Relaxed structures: amorphous SiO2/HfO2 with an oxide layer of 75% Sc and 25% Ce

Each slab has the added oxide between SiO2 below and HfO2 above. Learned potentials melted, quenched and relaxed it. DFT then relaxed only its middle, for up to 12 steps.

A slab (Ce2Hf24O109Sc6Si24), relaxed in r2SCAN:
165
Lattice="10.5 0 0 0 10.5 0 0 0 29" pbc="T T F"
O 4.412 6.795 5.315
O 7.144 5.593 5.416
O 6.762 8.245 5.455
O 9.366 8.758 5.463
O 7.743 0.365 5.649
O 1.712 7.989 5.645
Si 6.051 6.814 5.83
O 9.973 4.476 5.897
O 1.966 5.513 5.851
Si 2.872 6.86 6.036
Si 7.913 9.271 6.044
O 7.751 3.126 6.194
Si 8.308 4.665 6.22
O 5.55 1.588 6.325
Si 0.274 8.526 6.283
Si 7.18 1.645 6.524
Si 0.908 4.649 6.757
O 0.64 10.018 6.774
O 3.124 0.401 6.875
O 1.903 3.441 7.28
Si 4.538 0.977 7.443
O 5.881 6.712 7.442
O 10.245 7.582 7.483
O 8.402 5.485 7.617
O 3.268 7.054 7.613
Si 1.796 0.036 7.745
O 7.734 9.245 7.692
O 4.245 4.676 7.818
O 7.498 1.3 8.102
O 0.429 5.288 8.189
Si 4.544 6.226 8.2
Si 3.195 3.532 8.292
Si 9.655 6.299 8.268
O 5.365 10.351 8.293
O 4.045 2.17 8.4
O 1.057 1.199 8.64
Si 6.973 10.341 8.651
O 2.264 9.379 8.791
O 2.89 3.853 9.816
O 4.551 6.441 9.758
O 9.117 6.652 9.763
O 10.293 9.189 10.111
O 7.604 10.047 10.116
Si 0.741 1.44 10.229
Si 1.451 9.271 10.237
O 9.644 1.211 10.343
Si 9.138 10.223 10.695
O 1.606 0.244 10.971
O 0.976 2.823 11.033
O 6.714 6.342 11.024
Si 5.169 5.885 11.137
O 2.071 8.042 11.054
Si 8.307 6.491 11.164
Si 2.223 3.866 11.258
O 5.152 4.328 11.439
O 1.779 5.412 11.453
O 9.02 5.258 11.949
Si 2.467 6.775 11.99
O 8.352 7.805 12.108
O 4.091 6.623 12.175
O 9.087 10.185 12.319
O 2.948 3.354 12.626
Si 8.307 9.025 13.147
Sc 5.243 3.408 13.176
Si 8.662 4.63 13.402
O 1.72 6.984 13.417
O 7.04 4.431 13.476
O 6.889 9.694 13.619
O 9.482 3.287 13.799
O 5.892 1.699 14.199
Ce 1.523 2.643 14.371
O 9.063 8.589 14.501
O 8.87 5.702 14.63
O 1.372 9.396 14.606
O 3.075 1.485 14.739
Si 2.01 7.921 14.695
Si 6.491 0.305 14.762
O 3.593 7.954 14.914
O 5.022 4.126 15.03
O 0.035 1.219 15.304
Sc 6.632 5.292 15.326
Sc 9.005 2.526 15.709
O 5.347 10.217 15.75
O 7.794 0.605 15.777
Ce 10.17 9.72 15.827
Sc 4.378 2.366 15.942
O 2.681 3.651 15.99
O 1.229 7.253 15.998
Sc 10.246 5.729 16.092
O 6.503 7.236 16.131
O 0.112 3.802 16.264
O 7.582 3.863 16.277
Hf 4.843 8.335 16.338
O 3.964 6.629 17.508
O 9.007 6.067 17.608
O 8.605 9.119 17.703
O 3.349 1.886 17.762
O 8.585 2.021 17.836
O 5.952 2.073 17.789
Hf 1.885 3.603 17.8
O 3.404 9.165 17.752
O 0.812 9.178 17.894
O 0.814 1.884 17.981
O 1.138 5.598 17.987
O 6.068 9.058 18.024
Hf 7.332 0.325 18.093
O 6.351 5.513 18.087
Hf 2.127 7.446 18.132
Hf 7.256 3.689 18.247
Hf 7.386 7.344 18.17
Sc 2.123 0.322 18.381
O 3.533 4.048 19.061
Hf 4.676 5.738 19.308
Hf 4.617 2.106 19.4
Hf 9.948 2.077 19.435
Hf 10.053 5.636 19.399
Hf 9.898 9.105 19.439
O 8.802 3.96 19.485
Hf 4.631 9.123 19.516
O 8.71 0.307 19.599
O 8.759 7.374 19.704
O 3.521 0.341 19.805
O 6.047 0.416 19.793
O 0.769 3.795 19.816
O 0.797 7.395 19.807
O 3.427 7.409 19.774
O 0.733 0.309 19.936
O 5.956 3.728 19.894
O 6.037 7.366 19.855
O 10.126 2.103 21.526
O 4.871 5.603 21.549
O 10.125 5.602 21.526
O 10.124 9.102 21.526
O 4.872 2.104 21.551
O 4.871 9.103 21.55
O 2.154 2.096 21.736
O 7.399 2.106 21.734
O 2.153 5.598 21.733
O 7.398 5.603 21.735
O 2.154 9.099 21.736
O 7.396 9.104 21.737
Hf 1.04 0.348 22.014
Hf 6.284 0.354 22.032
Hf 1.039 3.847 22.012
Hf 6.284 3.853 22.032
Hf 1.039 7.349 22.012
Hf 6.284 7.352 22.032
Hf 3.619 2.097 23.134
Hf 8.876 2.103 23.114
Hf 3.618 5.598 23.131
Hf 8.876 5.601 23.114
Hf 3.619 9.097 23.133
Hf 8.875 9.102 23.114
O 4.914 0.351 23.506
O 7.728 0.355 23.549
O 10.167 0.352 23.482
O 2.471 3.848 23.549
O 10.17 3.849 23.482
O 4.915 3.851 23.508
O 2.471 7.347 23.55
O 4.915 7.349 23.507
O 7.729 7.352 23.548
O 10.168 7.353 23.481
O 2.471 0.347 23.554
O 7.73 3.854 23.55

A slab (Ce2Hf24O109Sc6Si24), relaxed in r2SCAN:
165
Lattice="10.5 0 0 0 10.5 0 0 0 29" pbc="T T F"
O 4.008 6.889 5.383
O 0.987 2.714 5.521
O 1.86 5.415 5.51
O 1.375 8.033 5.567
O 0.278 0.039 5.714
O 5.607 4.732 5.754
O 6.736 7.254 5.768
O 9.162 8.438 5.921
Si 2.464 6.873 5.98
O 5.872 1.86 6.105
Si 0.933 4.253 6.143
Si 5.41 6.345 6.078
O 9.908 4.815 6.249
Si 0.179 8.973 6.22
Si 1.073 1.298 6.373
O 6.916 9.828 6.367
O 2.594 0.757 6.594
Si 6.163 3.413 6.571
O 7.766 3.491 6.59
Si 7.649 8.38 6.559
Si 6.219 0.589 7.102
Si 8.824 4.387 7.389
O 2.664 7.051 7.6
O 1.383 4.031 7.672
O 5.21 6.527 7.676
O 4.829 0.07 7.798
O 0.377 8.959 7.819
O 0.527 1.597 7.903
Si 3.307 0.58 8.049
O 5.564 3.476 8.072
O 8.032 5.595 8.069
O 7.292 1.156 8.214
O 7.77 8.082 8.169
Si 3.836 6.4 8.527
O 9.531 3.603 8.629
O 3.46 4.846 8.65
O 3.392 2.081 8.672
Si 0.557 3.048 8.651
Si 4.21 3.451 8.935
O 2.446 10.055 9.012
Si 7.939 6.804 9.193
Si 1.229 8.982 9.225
O 9.119 0.124 9.637
Si 7.814 1.069 9.713
O 1.581 7.505 9.834
O 4.018 6.962 10.022
O 6.604 6.402 10.061
O 0.664 2.868 10.255
O 9.086 7.107 10.282
O 8.376 2.392 10.485
O 4.375 3.582 10.559
O 6.731 0.295 10.668
O 0.598 9.491 10.651
Si 2.617 6.912 10.924
Si 9.812 10.303 11.05
Si 9.852 2.579 11.217
O 2.292 5.32 11.156
Si 3.322 4.155 11.692
O 10.144 1.13 11.903
O 8.691 9.472 11.934
Ce 5.806 6.352 11.97
Si 7.031 9.868 11.961
O 6.351 8.425 12.069
O 3.097 7.697 12.211
O 2.541 2.901 12.331
O 7.921 5.622 12.301
Sc 9.218 7.341 12.345
O 9.691 3.701 12.362
O 4.262 4.904 12.782
Si 8.296 4.217 13.041
O 7.129 3.121 13.052
O 6.71 0.154 13.327
O 0.384 7.615 13.444
Si 2.571 2.477 13.906
Sc 2.473 8.241 14.03
O 1.596 1.255 14.194
O 8.37 7.776 14.208
Sc 6.078 1.931 14.27
O 4.139 2.389 14.375
O 8.588 4.753 14.576
O 6.033 5.755 14.552
O 2.065 3.81 14.742
Sc 7.367 9.398 14.929
O 3.034 6.59 15.024
O 3.858 9.361 14.972
O 9.257 9.999 15.226
Ce 4.031 4.936 15.342
Hf 10.078 8.012 15.328
Si 7.191 4.991 15.419
O 1.263 9.256 15.44
Hf 0.267 0.761 15.639
O 9.921 2.644 15.657
O 6.647 3.439 15.694
O 6.888 0.738 15.88
Sc 0.599 4.286 15.985
O 0.176 6.185 16.078
Sc 8.063 2.182 16.612
O 6.912 8.606 16.706
Hf 3.103 9.803 16.684
O 7.431 5.695 16.818
O 1.758 0.893 16.973
O 4.513 0.762 17.377
O 1.845 4.801 17.547
O 4.629 5.297 17.481
O 9.996 8.164 17.45
O 9.718 1.117 17.606
O 2.228 8.267 17.738
O 4.732 8.622 17.765
Hf 6.261 10.216 17.809
Hf 6.158 6.901 17.872
Hf 1.009 6.692 18.007
O 7.144 1.783 18.322
Hf 1.14 1.232 18.898
O 2.587 2.702 19.065
Hf 3.526 4.711 19.134
O 7.566 7.165 19.112
O 7.834 9.931 19.069
Hf 9.103 8.324 19.241
Hf 4.197 1.451 19.295
O 2.686 10.39 19.284
Hf 8.743 1.219 19.401
Hf 3.533 8.259 19.382
O 2.519 6.468 19.464
O 10.326 2.609 19.649
O 5 6.725 19.644
O 4.991 3.263 19.716
O 10.424 6.805 19.674
O 5.272 10.223 19.737
O 10.352 10.246 19.757
O 3.887 1.377 21.395
O 9.137 1.38 21.383
O 3.887 4.876 21.395
O 9.141 4.882 21.38
O 3.883 8.384 21.395
O 9.137 8.391 21.381
O 1.169 1.381 21.586
O 6.415 1.378 21.589
O 1.169 4.878 21.582
O 6.415 4.881 21.581
O 1.166 8.383 21.588
O 6.413 8.381 21.582
Hf 0.054 3.129 21.866
Hf 5.302 3.129 21.875
Hf 0.056 6.63 21.864
Hf 5.301 6.63 21.875
Hf 0.053 10.133 21.868
Hf 5.298 10.13 21.878
Hf 2.639 1.378 22.981
Hf 7.892 1.379 22.971
Hf 2.638 4.876 22.979
Hf 7.891 4.881 22.965
Hf 2.637 8.38 22.981
Hf 7.89 8.381 22.967
O 9.186 3.132 23.337
O 9.188 6.633 23.334
O 9.186 10.133 23.344
O 1.491 3.13 23.402
O 3.935 3.126 23.351
O 6.746 3.134 23.396
O 1.493 6.627 23.397
O 3.936 6.628 23.351
O 6.747 6.632 23.395
O 1.491 10.131 23.402
O 3.934 10.129 23.356
O 6.745 10.128 23.4

A slab (Ce2Hf24O109Sc6Si24), relaxed in r2SCAN:
165
Lattice="10.5 0 0 0 10.5 0 0 0 29" pbc="T T F"
O 7.545 0.778 5.29
O 10.329 0.141 5.406
O 1.851 8.677 5.518
O 4.796 1.503 5.634
O 2.401 5.958 5.736
O 2.276 0.732 5.784
O 6.737 3.185 5.802
Si 8.825 0.057 6.018
Si 6.364 1.635 6.047
O 4.416 7.71 6.019
O 8.548 8.969 6.013
Si 1.202 10.078 6.111
O 6.147 5.694 6.214
Si 2.773 7.508 6.171
O 2.776 3.269 6.294
Si 3.366 1.736 6.401
O 0.393 4.509 6.75
Si 2.027 4.667 6.704
Si 6.69 4.343 6.914
O 9.346 6.672 6.954
Si 5.548 6.995 6.975
Si 8.456 7.984 7.279
O 8.212 4.478 7.457
O 6.854 7.806 7.487
O 8.913 0.657 7.55
O 6.475 1.238 7.629
Si 9.656 5.201 7.565
O 0.888 9.844 7.702
O 2.497 7.604 7.771
O 3.584 1.217 7.916
O 5.593 3.934 8.056
O 2.55 5.073 8.192
O 4.798 6.534 8.335
Si 7.773 1.135 8.613
O 9.142 8.653 8.584
Si 3.217 6.475 8.681
Si 0.05 9.358 9.004
O 10.115 5.268 9.113
O 7.665 2.631 9.306
Si 3.502 0.506 9.405
Si 6.191 3.32 9.459
O 2.734 9.596 9.711
O 7.541 0.094 9.806
O 10.469 0.266 9.848
O 4.987 10.352 9.751
O 0.689 8.206 9.938
O 5.031 2.382 10.15
O 2.433 1.492 10.196
O 3.012 6.997 10.206
O 0.162 2.834 10.428
Si 10.359 4.447 10.475
Si 2.174 8.367 10.597
Si 6.287 9.986 10.643
Si 0.869 1.346 10.698
O 6.094 4.394 10.746
O 1.136 5.241 11.106
O 6.761 8.535 11.233
Si 4.904 3.424 11.439
O 9.057 4.746 11.379
O 3.464 4.084 11.464
Sc 8.018 6.619 11.63
O 5.983 0.21 12.11
O 0.846 0.839 12.232
Si 2.147 4.605 12.215
O 2.057 8.637 12.202
O 9.626 7.314 12.27
O 8.143 2.061 12.778
O 5.245 2.709 12.822
O 1.163 3.546 12.957
O 3.601 0.652 13.137
Sc 9.332 3.456 13.096
Si 5.118 1.131 13.228
O 2.518 5.78 13.238
O 7.121 7.045 13.345
Sc 6.688 9.074 13.367
Ce 0.745 6.946 13.514
Hf 1.851 10.335 13.636
O 8.223 4.822 13.994
O 5.163 8.597 14.417
O 8.319 9.809 14.368
O 5.974 0.79 14.546
Sc 7.95 1.329 14.511
Si 7.653 6.163 14.608
O 0.671 8.838 14.581
O 9.709 2.48 14.945
Sc 1.333 3.294 14.96
O 1.246 1.081 15.123
O 0.505 5.278 15.205
O 8.947 7 15.272
O 3.115 2.791 15.545
O 3.188 9.905 15.577
Si 4.282 8.698 15.737
Sc 9.456 8.841 15.689
O 6.563 6.056 15.767
O 3.608 7.264 16.145
Hf 2.872 1.229 16.641
O 8.03 1.508 16.687
Hf 10.148 1.452 16.75
O 0.886 2.962 16.972
Ce 9.994 5.675 17.055
O 5.178 9.222 17.07
O 8.219 9.55 17.184
O 4.836 1.424 17.323
O 8.236 4.239 17.32
O 1.081 0.057 17.427
O 4.818 4.376 17.406
Hf 6.558 0.423 17.539
O 10.393 7.896 17.629
O 1.523 5.257 17.737
Hf 6.592 5.501 17.664
Hf 3.411 5.942 17.651
O 8.098 6.716 18.296
O 5.191 6.747 18.496
O 2.838 2.153 18.579
O 9.928 1.969 18.718
O 2.778 7.56 18.704
Hf 1.295 9.043 18.746
Hf 4.747 2.965 18.84
Hf 1.348 3.528 18.904
Hf 8.479 8.543 18.861
O 6.644 1.83 19.011
Hf 8.308 3.08 18.973
Hf 4.607 8.584 18.962
O 6.574 9.559 19.27
O 6.553 4.367 19.416
O 3.172 4.517 19.433
O 10.007 4.503 19.366
O 3.104 9.917 19.379
O 10.034 9.662 19.491
O 1.307 3.31 21.047
O 4.808 3.31 21.044
O 8.311 3.312 21.042
O 1.3 8.562 21.04
O 4.809 8.56 21.04
O 8.319 8.562 21.04
O 1.307 0.589 21.234
O 4.809 0.585 21.235
O 8.31 0.588 21.231
O 1.306 5.836 21.236
O 4.807 5.835 21.236
O 8.308 5.838 21.231
Hf 3.055 4.721 21.529
Hf 6.558 4.722 21.526
Hf 10.056 4.719 21.527
Hf 3.056 9.974 21.523
Hf 6.561 9.973 21.521
Hf 10.059 9.97 21.525
Hf 1.307 2.055 22.629
Hf 4.809 2.057 22.626
Hf 8.31 2.055 22.625
Hf 1.305 7.308 22.624
Hf 4.808 7.307 22.623
Hf 8.31 7.307 22.622
O 6.559 0.908 23.049
O 6.56 3.349 22.997
O 10.054 3.347 23.001
O 3.058 3.35 23.002
O 6.558 6.16 23.05
O 3.054 8.601 22.991
O 6.561 8.6 22.991
O 10.059 8.599 23.002
O 3.058 0.909 23.05
O 10.058 0.904 23.052
O 3.056 6.161 23.051
O 10.055 6.156 23.052

A slab (Ce2Hf24O109Sc6Si24), relaxed in r2SCAN:
165
Lattice="10.5 0 0 0 10.5 0 0 0 29" pbc="T T F"
O 3.939 5.173 5.433
O 6.318 6.711 5.41
O 8.316 8.392 5.588
O 9.181 1.003 5.73
O 1.421 1.264 5.664
O 1.202 4.577 5.728
O 3.978 0.631 5.865
O 8.992 4.563 5.926
O 10.44 6.802 5.936
O 5.67 9.144 5.896
O 0.269 9.429 5.864
O 6.534 1.057 6.089
Si 5.37 5.598 6.101
Si 0.126 0.5 6.247
Si 6.825 8.054 6.171
O 6.305 4.277 6.258
Si 2.709 4.539 6.321
Si 9.786 8.22 6.295
Si 10.389 5.257 6.409
Si 5.329 0.082 6.539
Si 2.78 1.459 6.533
O 3.137 3.019 6.618
Si 7.97 1.132 6.811
Si 7.769 4.099 6.916
O 8.038 2.604 7.447
O 4.993 6.322 7.502
O 2.613 5.385 7.705
O 7.034 8.044 7.8
O 0.086 0.824 7.86
O 9.595 8.329 7.91
O 8.042 10.459 7.923
O 2.591 0.856 8.034
O 10.423 5.112 8.043
O 5.168 0.045 8.162
O 7.86 4.992 8.266
Si 3.793 6.082 8.545
Si 8.206 8.943 8.489
Si 1.27 0.757 8.961
Si 9.235 4.966 9.135
O 3.065 7.495 9.236
O 1.272 9.712 9.55
Si 5.123 10.205 9.723
O 4.299 5.236 9.813
O 9.488 3.558 9.906
O 1.179 1.988 9.98
Si 2.494 8.784 10.106
O 8.406 8.954 10.073
O 9.186 6.117 10.248
O 5.901 8.83 10.175
O 3.65 9.899 10.276
O 5.755 0.984 10.491
Si 10.428 2.608 10.83
Si 7.209 8.737 11.136
Si 4.223 5.414 11.421
O 9.688 1.403 11.536
O 2.065 8.445 11.695
Si 9.011 6.576 11.773
O 4.997 6.763 11.95
O 7.592 7.363 11.932
O 0.603 3.633 11.961
Si 6.199 0.912 12.055
O 2.744 5.729 12.086
O 10.133 7.667 12.096
O 7.089 9.991 12.142
O 4.581 4.066 12.23
O 7.137 2.006 12.689
O 9.197 5.332 12.821
Si 0.822 8.43 12.803
O 4.827 0.633 12.875
Sc 8.812 1.149 13.286
Si 10.289 4.207 13.263
Sc 3.009 4.169 13.393
Ce 3.825 7.573 13.493
O 0.357 9.782 13.584
Si 3.827 0.748 14.129
O 2.908 2.114 14.074
O 9.721 2.897 14.065
O 1.413 7.627 14.137
O 2.997 9.83 14.109
O 0.969 4.695 14.291
O 7.939 10.383 14.526
O 3.552 5.727 14.688
O 5.588 8.027 14.746
Hf 1.342 9.526 15.421
O 4.819 0.624 15.46
Ce 0.965 2.399 15.588
Hf 6.557 9.729 15.574
Sc 1.894 6.024 15.798
Sc 6.656 6.569 15.83
O 10.21 0.728 15.865
O 8.088 5.193 16.013
O 2.291 0.637 16.192
O 2.563 8.072 16.325
O 7.721 8.15 16.338
O 2.229 3.959 16.42
O 7.222 0.462 17.107
O 0.15 6.086 17.345
Hf 3.963 0.756 17.402
O 5.4 6.391 17.392
O 0.191 9.316 17.358
O 5.223 9.445 17.45
O 4.979 2.592 17.538
O 9.996 2.72 17.583
Hf 8.983 4.705 17.648
Hf 9.11 0.563 17.722
Sc 9.216 7.808 17.71
O 2.872 5.968 17.751
Hf 3.537 4.003 18.026
Hf 3.863 7.86 17.956
O 2.547 2.127 18.298
O 2.939 9.842 18.441
O 7.403 4.03 18.622
O 8.181 6.38 18.568
O 8.418 9.335 18.709
Hf 6.296 2.522 19.147
Sc 6.347 5.945 19.142
Hf 1.245 6.076 19.148
Hf 6.506 9.795 19.076
Hf 0.854 2.715 19.187
Hf 1.18 9.375 19.178
O 7.763 1.184 19.346
O 0.092 0.756 19.44
O 2.433 7.71 19.447
O 5.084 0.787 19.497
O 2.199 4.278 19.494
O 4.989 4.31 19.588
O 10.222 4.445 19.574
O 10.419 7.75 19.579
O 5.35 7.917 19.567
O 1.001 2.58 21.255
O 6.252 2.581 21.257
O 1.002 6.089 21.253
O 6.252 6.086 21.257
O 1.003 9.587 21.254
O 6.252 9.587 21.257
O 8.973 6.09 21.449
O 3.724 9.589 21.45
O 8.976 9.588 21.45
O 3.724 2.59 21.45
O 8.974 2.591 21.45
O 3.725 6.089 21.451
Hf 4.84 0.839 21.74
Hf 10.09 0.84 21.738
Hf 4.839 4.34 21.743
Hf 10.088 4.341 21.74
Hf 4.839 7.841 21.74
Hf 10.09 7.84 21.738
Hf 2.254 2.587 22.839
Hf 7.504 2.587 22.841
Hf 2.253 6.088 22.839
Hf 7.504 6.089 22.841
Hf 2.254 9.588 22.839
Hf 7.506 9.588 22.84
O 0.961 0.839 23.211
O 6.212 0.84 23.213
O 0.961 4.341 23.209
O 6.211 4.338 23.215
O 0.96 7.841 23.211
O 6.211 7.842 23.213
O 3.401 0.839 23.264
O 8.652 0.838 23.263
O 3.402 4.338 23.267
O 8.652 4.34 23.267
O 3.402 7.838 23.265
O 8.653 7.837 23.265

A slab (Ce2Hf24O109Sc6Si24), relaxed in r2SCAN:
165
Lattice="10.5 0 0 0 10.5 0 0 0 29" pbc="T T F"
O 1.486 5.811 5.197
O 1.448 0.438 5.491
O 2.027 2.975 5.453
O 0.643 8.482 5.553
O 9.312 0.175 5.872
O 3.98 1.221 5.868
O 10.128 4.132 5.95
Si 1.259 4.335 5.91
O 6.756 0.891 6.034
Si 1.515 7.2 6.106
O 5.111 9.277 6.115
Si 0.287 9.986 6.113
Si 2.407 1.551 6.187
O 3.102 7.544 6.32
Si 5.26 0.381 6.439
Si 8.188 0.898 6.846
Si 4.492 8.036 6.998
O 7.865 5.227 7.127
O 8.543 2.497 7.173
Si 9.067 4.085 7.205
O 5.612 6.841 7.194
O 1.867 4.511 7.413
O 0.76 6.857 7.512
O 0.387 9.993 7.736
O 2.063 1.444 7.817
O 5.217 0.581 8.04
Si 6.961 6.324 7.992
O 8.077 10.421 8.191
Si 0.943 5.465 8.333
O 7.754 7.709 8.425
O 10.018 4.666 8.456
O 4.125 8.691 8.455
Si 0.948 0.635 8.737
Si 7.749 9.167 9.149
Si 4.861 9.972 9.148
O 6.487 5.555 9.346
O 1.825 5.991 9.572
O 10.237 1.256 9.655
O 6.267 9.381 9.724
O 1.674 10.189 9.87
O 8.831 9.492 10.322
O 4.142 10.407 10.497
Si 9.437 0.42 10.868
Si 6.488 5.156 10.948
Si 2.323 6.816 10.87
O 3.668 7.794 11.052
O 1.131 7.89 11.206
O 7.457 3.914 11.267
Si 1.341 9.494 11.279
O 4.959 4.604 11.372
Si 4.029 9.283 11.677
O 2.55 5.548 11.821
O 6.821 6.46 11.836
O 8.592 1.258 11.895
O 0.074 10.255 11.942
O 2.577 9.788 12.332
Si 3.773 4.698 12.434
O 5.308 9.469 12.6
Sc 7.829 2.928 12.895
O 3.184 3.322 13.071
O 7.761 9.176 13.508
Si 6.423 10.084 13.622
O 6.611 1.213 13.722
Sc 7.425 6.542 13.683
O 9.632 3.365 13.793
O 4.156 5.584 13.769
O 7.086 4.58 14.041
O 1.487 6.254 14.022
Sc 9.495 10.065 13.997
O 3.403 8.129 14.158
O 9.375 6.439 14.288
Si 3.03 6.582 14.418
O 0.423 8.667 14.401
O 3.488 1.123 14.518
Sc 2.252 10.012 14.548
Si 3.198 2.709 14.602
Si 0.256 7.103 14.759
O 0.56 0.749 14.875
O 5.791 9.87 15.122
O 4.548 3.195 15.382
Ce 10.403 4.202 15.387
O 6.223 6.752 15.36
O 1.989 3.186 15.586
Sc 5.92 4.651 15.632
Sc 5.619 1.409 15.668
O 8.943 10.469 15.923
O 3.258 6.398 16.016
Ce 4.784 8.223 16.142
O 6.923 2.852 16.207
Si 10.191 0.972 16.263
O 0.488 6.531 16.262
O 2.971 9.653 16.297
O 9.702 2.512 16.537
O 5.93 0.599 17.579
O 0.641 0.683 17.577
O 0.992 4.537 17.715
O 6.27 4.967 17.727
Hf 1.996 6.414 17.751
O 8.833 4.791 17.896
O 6.262 8.13 17.893
O 1.098 8.28 17.941
O 3.346 1.248 18.032
Hf 7.7 3.035 18.01
O 3.499 4.729 18.05
O 3.601 8.018 18.096
O 8.776 8.161 18.061
Hf 2.411 3.052 18.162
O 8.486 1.156 18.301
Hf 2.33 9.854 18.251
Hf 7.528 9.866 18.322
Hf 7.606 6.467 18.373
O 6.122 2.851 19.276
Hf 4.944 1.122 19.389
Hf 10.255 4.626 19.443
Hf 10.155 1.123 19.52
O 0.931 2.776 19.499
Hf 4.948 4.726 19.464
O 0.888 6.355 19.516
Hf 10.28 8.184 19.484
Hf 4.969 8.082 19.598
O 6.243 6.414 19.821
O 6.191 9.915 19.801
O 0.903 9.989 19.782
O 3.664 2.958 19.908
O 8.926 3.019 19.916
O 3.658 9.888 19.886
O 3.736 6.392 20.023
O 8.911 6.372 19.951
O 8.89 9.854 19.956
O 4.819 1.156 21.619
O 10.066 1.166 21.607
O 4.823 4.659 21.616
O 10.067 4.663 21.61
O 4.823 8.151 21.622
O 10.07 8.16 21.611
O 2.292 1.151 21.803
O 7.538 1.166 21.81
O 2.292 4.651 21.805
O 7.54 4.668 21.815
O 2.296 8.15 21.81
O 7.541 8.163 21.814
Hf 3.408 2.903 22.096
Hf 8.654 2.916 22.095
Hf 3.41 6.399 22.1
Hf 8.656 6.415 22.099
Hf 3.409 9.902 22.101
Hf 8.653 9.915 22.094
Hf 0.819 1.154 23.191
Hf 6.07 1.161 23.204
Hf 0.82 4.651 23.194
Hf 6.069 4.661 23.206
Hf 0.821 8.152 23.195
Hf 6.072 8.158 23.209
O 1.968 2.9 23.617
O 4.776 2.911 23.573
O 7.219 2.912 23.626
O 10.026 2.911 23.567
O 1.965 6.398 23.618
O 4.773 6.403 23.581
O 7.218 6.415 23.632
O 10.024 6.409 23.573
O 1.964 9.901 23.618
O 4.773 9.908 23.58
O 7.215 9.912 23.623
O 10.023 9.915 23.565
